Relaxed point defects in Cd4Se3S (Pmn21)

Each is one defect in a periodic cell, named by the atoms that it adds and removes. Nearby atoms may have rearranged, and its site needn't be the most stable one. Unless it was free, the lattice is the bulk crystal's, which may come from another functional.

One Cd vacancy (Cd31S8Se24), relaxed in r2SCAN+rVV10:
63
Lattice="8.5442 7.3994 -6.9657 17.0884 0 -13.9314 -17.0884 -14.7988 0" pbc="T T T"
Se 19.246 2.584 -20.161
Se 10.707 -4.886 -20.106
Cd 10.664 -5.457 -17.6
Cd 19.244 2.454 -17.492
Cd 4.281 -8.519 -17.405
Cd 12.711 -1.017 -17.365
Se 10.224 -1.637 -16.578
Se 17.117 1.188 -16.599
Se 8.457 -6.235 -16.549
Se 19.264 4.927 -16.547
Cd 6.4 -2.433 -14.074
Cd 4.274 -6.154 -13.992
Cd 10.552 -2.255 -13.975
Cd 12.887 1.297 -13.984
Cd 1.97 -9.703 -13.898
Cd 8.577 -6.231 -13.883
Cd 17.09 1.188 -13.947
Cd 15.088 5.027 -13.83
Se 4.258 -8.627 -13.053
Se 6.43 -4.914 -13.113
Se 12.822 -1.2 -13.088
Se 10.697 2.448 -13.064
Se 2.131 -4.945 -13.031
S 8.444 -1.295 -12.98
Se 15.005 2.492 -13.026
S -0.005 -8.644 -12.883
Cd 6.468 -4.863 -10.484
Cd 8.563 -1.227 -10.464
Cd -2.237 -12.18 -10.37
Cd -4.199 -8.696 -10.428
Cd 2.283 -5.089 -10.377
Cd 4.267 -1.241 -10.427
Cd 10.742 2.429 -10.411
Se -1.945 -9.711 -9.683
S -4.252 -13.544 -9.576
Se 0.494 -6.942 -9.605
S 4.454 -6.063 -9.552
Se 2.093 -2.547 -9.613
Se 8.535 1.249 -9.562
Se 10.646 4.94 -9.607
Se 6.419 -2.423 -9.525
Cd -4.246 -6.158 -7.082
Cd 4.272 1.239 -7.076
Cd -6.469 -9.862 -6.962
Cd 0.133 -6.389 -7
Cd 2.076 -2.452 -6.956
Cd 6.447 4.975 -7.022
Cd -8.466 -13.797 -6.911
Cd -2.103 -2.446 -6.905
S -8.561 -8.631 -6.169
Se -2.026 -5.006 -6.241
Se 6.464 2.451 -6.193
Se -4.3 -8.611 -6.11
S -0.007 -1.243 -6.125
Se 4.249 -1.21 -6.129
Cd -11.182 -12.2 -3.69
Cd -8.561 -8.697 -3.638
Cd -2.169 -4.999 -3.589
Cd -0.077 -1.297 -3.579
S -12.897 -13.631 -2.665
S -4.263 -6.176 -2.673
Se -2.285 -2.489 -2.7
Se -10.679 -9.899 -2.615
